Relaxed surfaces of Cd2Cr4TeS7 (R3m)

Miller indices refer to the conventional cell with roughly a = 7.4 Å, c = 18.2 Å. A slab's termination, or an adsorbate's site, needn't be the most stable one. Unless it was free, the lattice is the bulk crystal's, which may come from another functional.

A (01-12) slab (8 Cd, 16 Cr, 28 S and 4 Te atoms, net moment 48 μB), relaxed in r2SCAN with the first 26 atoms held:
56
Lattice="7.4021 0 0 0 14.7466 0 0 0 24.8277" pbc="T T F"
S 1.606 1.896 10.967
S 5.796 1.896 10.967
S 1.606 9.269 10.967
S 5.796 9.269 10.967
Cr 0 0.048 11.143
Cr 0 3.713 11.08
Cr 0 7.422 11.143
Cr 0 11.086 11.08
S 1.583 5.544 11.357
S 5.819 5.544 11.357
S 1.583 12.917 11.357
S 5.819 12.917 11.357
Cd 3.701 1.949 12.414
Cd 3.701 9.322 12.414
S 0 7.133 13.592
S 0 14.507 13.592
Te 0 3.761 13.747
Te 0 11.135 13.747
Cr 1.906 5.627 13.771
Cr 5.496 5.627 13.771
Cr 1.906 13 13.771
Cr 5.496 13 13.771
S 3.701 3.999 13.925
S 3.701 7.278 13.868
S 3.701 11.373 13.925
S 3.701 14.651 13.868
Te 3.701 7.499 7.942
Te 3.701 0.035 7.961
Cd 0 5.637 8.069
S 3.701 3.281 8.429
S 3.701 10.793 8.455
S 0 3.368 8.557
S 0 7.882 8.647
S 0 0.245 8.736
Cr 1.846 1.797 8.687
Cr 5.556 1.797 8.687
Cr 1.849 9.414 8.687
Cr 5.553 9.414 8.687
S 0 10.961 8.666
Cd 3.701 5.41 9.796
Cd 3.701 12.838 9.92
Cd 0 1.305 15.492
Cd 0 8.935 15.501
Cr 3.701 0.047 16.185
Cr 3.701 3.747 16.201
Cr 3.701 7.578 16.188
Cr 3.701 11.202 16.202
S 2.117 13.042 16.205
S 5.285 13.042 16.205
S 2.09 5.572 16.254
S 5.312 5.572 16.254
S 2.207 9.287 16.608
S 5.195 9.287 16.608
S 2.113 2.019 16.715
S 5.289 2.019 16.715
Cd 0 4.122 16.735

A (11-20) slab (6 Cd, 12 Cr, 21 S and 3 Te atoms, net moment 36 μB), relaxed in r2SCAN:
42
Lattice="7.3733 0 0 -0.0577 10.4477 0 0 0 25.3713" pbc="T T F"
S 1.891 5.258 7.309
Cr 1.824 3.042 7.409
S 5.499 5.078 7.424
Te 6.998 7.919 8.46
Cr 7.334 5.233 8.842
Cr 3.767 5.314 8.93
S 0.174 2.742 8.989
S 3.476 2.823 8.985
S 3.916 7.651 9.052
Cd 5.485 1.53 9.452
Cd 1.829 8.606 9.771
S 1.826 5.096 10.548
S 5.624 5.456 10.527
Cr 1.829 2.688 10.779
Cr 5.516 7.824 10.791
S 1.93 0.241 11.102
S 5.541 10.224 11.106
Cr 0.105 0.016 12.686
S 0.322 2.483 12.686
Te 3.729 2.636 12.686
Cd 5.975 4.309 12.686
Cd 1.863 6.424 12.686
S 3.913 7.931 12.686
S 7.211 8.014 12.686
Cr 3.7 10.378 12.686
S 1.93 0.241 14.269
S 5.541 10.224 14.266
Cr 1.829 2.688 14.592
Cr 5.516 7.824 14.58
S 1.826 5.096 14.824
S 5.624 5.456 14.845
Cd 1.829 8.606 15.6
Cd 5.485 1.53 15.92
S 3.916 7.651 16.32
S 0.174 2.742 16.383
S 3.476 2.823 16.386
Cr 3.767 5.314 16.441
Cr 7.334 5.233 16.529
Te 6.998 7.919 16.912
S 5.499 5.078 17.947
Cr 1.824 3.042 17.962
S 1.891 5.258 18.063

A (01-12) slab (4 Cd, 8 Cr, 14 S and 2 Te atoms, net moment 24 μB), relaxed in r2SCAN with the first 14 atoms held:
28
Lattice="7.3733 0 0 0 7.4021 0 0 0 23.413" pbc="T T F"
Cd 1.767 0 9.489
S 3.956 3.701 10.666
Cr 5.462 1.795 10.845
Te 7.327 3.701 10.822
Cr 5.462 5.608 10.845
S 3.811 0 10.943
S 7.089 0 10.999
Cd 2.193 3.701 12.414
S 5.478 1.606 13.266
S 5.478 5.796 13.266
Cr 3.66 0 13.378
Cr 7.325 0 13.442
S 1.829 1.583 13.656
S 1.829 5.819 13.656
Cd 4.305 0 7.887
S 2.03 2.092 7.964
S 2.03 5.31 7.964
Cr 0.21 3.701 8.196
S 5.578 2.111 8.316
S 5.578 5.291 8.316
Cr 3.747 3.701 8.389
Cd 5.366 3.701 14.919
S 0.159 0 15.834
Cr 1.654 1.915 15.896
Cr 1.654 5.487 15.896
Te 3.615 0 16.163
S 0.13 3.701 16.205
S 3.193 3.701 16.164

A (02-21) slab (8 Cd, 16 Cr, 28 S and 4 Te atoms, net moment 48 μB), relaxed in r2SCAN with the first 22 atoms held:
56
Lattice="7.4021 0 0 -3.7011 12.2055 0 0 0 27.0028" pbc="T T F"
S 2.095 3.808 11.587
S 5.307 3.808 11.587
Te 3.701 9.975 11.742
S 0 9.836 12.005
Cd 0 0.475 12.223
Cr 3.701 2.213 12.467
Cr -1.795 8.299 12.562
Cr 1.795 8.299 12.562
Cd 0 4.379 12.918
S 3.701 6.861 13.045
S 0 6.849 13.357
S 2.118 0.677 13.501
S 5.284 0.677 13.501
Cr 0 11.095 14.112
S -1.606 9.349 14.743
S 1.606 9.349 14.743
Te 3.701 3.311 14.898
S 0 3.172 15.16
Cd 3.701 6.016 15.379
Cr 0 7.755 15.623
Cr 1.795 1.635 15.718
Cr 5.608 1.635 15.718
S 5.595 1.283 7.453
Te 0.073 4.106 7.969
S 1.784 10.031 8.393
S -2.426 10.472 8.353
Cr 3.076 11.931 8.445
S 3.728 4.298 8.834
Cr 5.482 2.701 9.318
Cd -0.024 6.403 9.33
Cr 3.582 8.9 9.386
Cr 1.984 2.86 9.48
Cd -0.28 10.954 9.614
S 0.082 1.417 9.954
S 3.669 1.277 10.251
S -2.114 7.337 10.309
S 2.081 7.252 10.374
Cr 3.723 5.52 10.925
S 3.69 0.179 16.242
Cd 3.687 9.742 16.185
S 0.009 0.143 16.532
S -1.556 6.179 16.607
S 1.561 6.187 16.608
Cr 0.004 4.456 17.261
S 5.834 2.66 17.923
S 1.658 2.777 17.852
Te 0.02 8.822 18.215
S 3.733 8.514 18.355
Cd -0.871 11.423 18.39
Cr 0.198 1.183 18.614
Cr -1.879 6.991 18.753
Cr 1.944 6.986 18.759
Cd 3.774 3.639 18.854
S 0.024 5.606 19.368
S 3.723 5.816 19.839
S 1.356 0.044 20.092

A (01-15) slab (8 Cd, 16 Cr, 28 S and 4 Te atoms, net moment 48 μB), relaxed in r2SCAN with the first 23 atoms held:
56
Lattice="7.4021 0 0 3.7011 12.2577 0 0 0 26.9491" pbc="T T F"
Cr 1.906 2.675 11.278
Cr 5.496 2.675 11.278
Cr 7.402 8.841 11.279
Cd 3.701 11.307 11.304
Cd 3.701 6.581 11.619
S 3.701 4.082 12.111
Te 7.402 4.373 12.052
S 5.819 10.449 12.273
S 8.985 10.449 12.273
Cr 7.402 12.223 12.802
S 2.095 1.658 13.475
S 5.307 1.658 13.475
S 7.402 8.059 13.617
S 3.701 7.81 13.805
Cr 3.701 3.254 14.421
Cd 7.402 5.72 14.447
Cr 5.496 9.345 14.421
Cr 9.309 9.345 14.421
Cd 7.402 0.993 14.761
Te 7.402 11.043 15.194
S 3.701 10.752 15.254
S 2.118 4.861 15.415
S 5.284 4.861 15.415
S 1.456 1.092 7.052
S 3.705 7.118 7.316
S 7.424 6.785 7.556
Cd 3.805 4.856 8.135
Cr 5.623 8.198 8.304
Cr 9.204 8.216 8.291
Cr 7.668 2.343 8.382
Te 3.739 10.13 8.645
Cd 6.385 12.008 8.691
S 7.392 9.691 8.983
S 5.828 3.793 9.073
S 1.71 3.936 9.173
Cr 7.412 5.613 9.662
S 5.806 7.238 10.396
S 9.002 7.262 10.389
S 7.411 1.418 10.502
S 3.668 1.116 10.625
Cr 3.716 6.604 16.015
S 9.48 8.292 16.599
S 3.667 2.408 16.727
S 5.295 8.356 16.651
S 7.464 2.246 16.893
Cr 1.827 3.832 17.449
Cd 7.374 7.261 17.535
Cr 3.611 10.016 17.467
Cr 5.587 3.685 17.616
Cd 3.498 0.021 17.774
S 7.436 5.012 18.439
Cr 6.819 0.69 18.546
Te 3.698 5.455 18.519
S 9.275 11.041 18.673
S 4.981 11.51 18.688
S 5.644 2.281 19.49

A (11-23) slab (8 Cd, 16 Cr, 28 S and 4 Te atoms, net moment 48 μB), relaxed in r2SCAN with the first 21 atoms held:
56
Lattice="7.3733 0 0 -3.6578 12.2706 0 0 0 26.892" pbc="T T F"
Cr 0.048 4.451 11.184
Cr -1.746 10.542 11.222
S 1.896 2.923 11.708
Cd 5.18 0.664 11.83
S 5.544 3.109 12.052
S -0.095 8.959 12.074
S 3.999 8.983 12.125
Cr -1.746 7.294 12.75
S -0.24 5.493 13.4
Te 3.761 5.559 13.54
S -1.762 11.401 13.492
Cd 1.949 1.643 13.91
S 1.886 11.547 13.855
Cr 0.055 9.996 14.278
Cr 3.764 10.023 14.336
Cr 5.627 3.844 14.373
S -1.762 8.495 14.86
Cd 1.523 6.237 14.981
S -0.095 2.262 15.225
S 1.886 8.682 15.203
S 3.999 2.286 15.276
Te 0.352 6.28 6.583
S 5.497 0.075 7.074
S 1.825 0.371 7.516
Cd 5.521 2.295 7.986
Cr 3.68 11.147 8.046
Cr 0.013 11.228 8.207
Cr 1.688 4.888 8.268
S 1.833 9.655 8.457
Cd -1.097 7.336 8.6
S 3.512 3.432 8.874
S -1.806 9.739 8.871
S 0.186 3.329 9.022
Cr 1.889 1.7 9.571
S -0.273 12.23 10.285
S 1.873 5.877 10.356
Te -3.611 12.25 10.392
S -1.783 5.996 10.637
Cd 1.978 8.519 10.659
Cr 3.714 4.445 11.112
Cr 5.596 0.615 15.954
S 3.491 11.077 16.525
S 5.664 4.756 16.606
Te 0.149 11.036 16.831
S 1.847 4.784 16.926
Cd -1.448 7.29 17.236
Cr 0.043 3.241 17.346
Cr 2.124 9.269 17.425
Cr 3.805 3.375 17.531
Cd 1.529 0.015 17.737
S 5.633 1.828 18.032
S 1.834 2.227 18.531
Cr 2.62 6.328 18.517
S 0.714 7.752 18.494
S 3.915 8.228 18.496
S 3.779 4.729 19.436
